Relaxed structures: Cmcm YSi(001) on P42/mnm MoO2(100)

3 cells of YSi(001) on 5 of MoO2(100), with [110] along [01-1]; the film is strained by −0.2% and −1.4% in the plane and +0.6% along its normal. The learned potential PET-MAD placed the film on the substrate, for up to three pairs of terminations. DFT then relaxed up to 6 Å on each side of the interface, with the rest of the substrate held and the rest of the film rigid, and the same atoms of each slab alone.

The interface (25 Mo, 50 O, 18 Si and 18 Y atoms), relaxed in r2SCAN+rVV10:
111
Lattice="2.7057 4.912 0 -10.8228 4.912 0 0 0 38.4" pbc="T T F"
O -9.476 5.083 7.503
O -6.77 5.083 7.503
O -4.064 5.083 7.503
O -1.359 5.083 7.503
O 1.347 5.083 7.503
Mo -0.004 0.019 8.844
Mo -8.121 4.931 8.844
Mo -5.415 4.931 8.844
Mo -2.71 4.931 8.844
Mo -0.004 4.931 8.844
O -6.766 3.776 9.716
O -4.06 3.776 9.716
O -1.354 3.776 9.716
O 1.351 3.776 9.716
O -6.766 8.688 9.716
O -2.705 1.397 10.087
O 0.001 1.397 10.087
O -8.116 6.309 10.087
O -5.411 6.309 10.087
O -2.705 6.309 10.087
Mo -4.059 2.443 11.259
Mo -1.354 2.443 11.259
Mo -9.471 7.355 11.259
Mo -6.765 7.355 11.259
Mo -4.059 7.355 11.259
O -5.412 3.531 12.263
O -2.706 3.531 12.263
O -0.001 3.531 12.263
O -8.118 8.443 12.263
O -5.412 8.443 12.263
O -1.353 1.068 12.585
O -9.47 5.98 12.585
O -6.764 5.98 12.585
O -4.058 5.98 12.585
O -1.353 5.98 12.585
Mo 0 0 13.676
Mo -8.117 4.912 13.676
Mo -5.411 4.912 13.676
Mo -2.706 4.912 13.676
Mo 0 4.912 13.676
O -6.753 3.824 14.703
O -4.081 3.836 14.69
O -1.321 3.822 14.695
O 1.338 3.83 14.719
O -6.783 8.682 14.738
O -2.718 6.268 15.045
O 0.016 1.337 15.052
O -2.696 1.446 15.1
O -8.137 6.246 15.106
O -5.431 6.287 15.151
Mo -4.19 2.503 16.1
Mo -1.225 2.48 16.08
Mo 1.308 2.47 16.128
Mo -6.839 7.326 16.138
Mo -3.925 7.422 16.11
O -2.67 3.55 17.006
O -0.031 3.624 17.205
O -5.419 3.694 17.167
O -5.447 8.316 17.163
O -8.099 8.453 17.18
O -1.375 6.085 17.527
O -1.316 1.142 17.595
O -9.494 6.002 17.574
O -3.969 6.112 17.626
O -6.823 6.022 17.91
Mo -2.743 4.845 18.399
Mo -8.298 4.757 18.507
Mo 0.007 5.007 18.48
Mo -8.095 9.752 18.591
Mo -5.182 4.952 18.701
O -3.862 3.451 19.261
O 1.31 3.706 19.458
O -6.791 4.205 19.71
O -6.821 8.357 19.706
O -1.437 5.158 19.901
Y -7.132 6.352 20.691
Si -9.569 4.786 20.809
Y -4.643 2.441 20.875
Si -1.742 2.156 21.246
Si -4.402 5.731 21.159
Y 0.424 4.187 21.279
Si -5.562 4.728 23.044
Y 0.227 1.145 23.139
Y -2.552 4.414 23.098
Y -5.174 7.811 23.084
Si -8.255 7.95 23.098
Si -2.881 1.405 23.188
Si -4.404 5.675 25.015
Y -7.499 5.868 25.038
Si -7.104 8.91 25.048
Si -1.682 2.377 25.081
Y -4.815 2.602 25.059
Y 0.626 4.199 25.078
Y 0.168 1.151 26.999
Si -2.924 1.376 26.983
Y -2.538 4.426 26.999
Si -5.63 4.651 26.983
Y -5.244 7.7 26.999
Si -8.335 7.926 26.983
Si -1.724 2.346 28.934
Y -4.831 2.563 28.932
Y 0.58 4.2 28.932
Si -4.43 5.621 28.934
Y -7.537 5.837 28.932
Si -7.136 8.895 28.934
Y 0.104 1.101 30.852
Si -2.825 1.451 30.864
Y -2.601 4.376 30.852
Si -5.53 4.726 30.864
Y -5.307 7.651 30.852
Si -8.236 8 30.864

The strained slab of Cmcm YSi(001) alone (18 Si and 18 Y atoms), relaxed in r2SCAN+rVV10:
36
Lattice="2.7057 4.912 0 -10.8228 4.912 0 0 0 23.04" pbc="T T F"
Si -1.587 2.387 6.639
Si -4.292 5.662 6.639
Si -6.998 8.937 6.639
Y -4.525 2.733 6.661
Y 0.886 4.37 6.661
Y -7.231 6.008 6.661
Y 0.414 1.278 8.581
Si -2.667 1.512 8.589
Y -2.292 4.553 8.581
Si -5.373 4.786 8.589
Y -4.997 7.827 8.581
Si -8.078 8.061 8.589
Y -4.579 2.689 10.531
Y 0.833 4.327 10.53
Y -7.284 5.964 10.531
Si -1.464 2.482 10.557
Si -4.17 5.757 10.557
Si -6.876 9.032 10.557
Y 0.397 1.262 12.484
Si -2.695 1.487 12.468
Y -2.309 4.536 12.484
Si -5.4 4.761 12.468
Y -5.015 7.811 12.484
Si -8.106 8.036 12.468
Si -1.495 2.456 14.419
Y -4.602 2.673 14.417
Y 0.809 4.31 14.417
Si -4.201 5.731 14.419
Y -7.308 5.948 14.417
Si -6.907 9.006 14.419
Y 0.334 1.212 16.337
Si -2.595 1.562 16.35
Y -2.372 4.487 16.337
Si -5.301 4.836 16.35
Y -5.078 7.761 16.337
Si -8.007 8.111 16.35
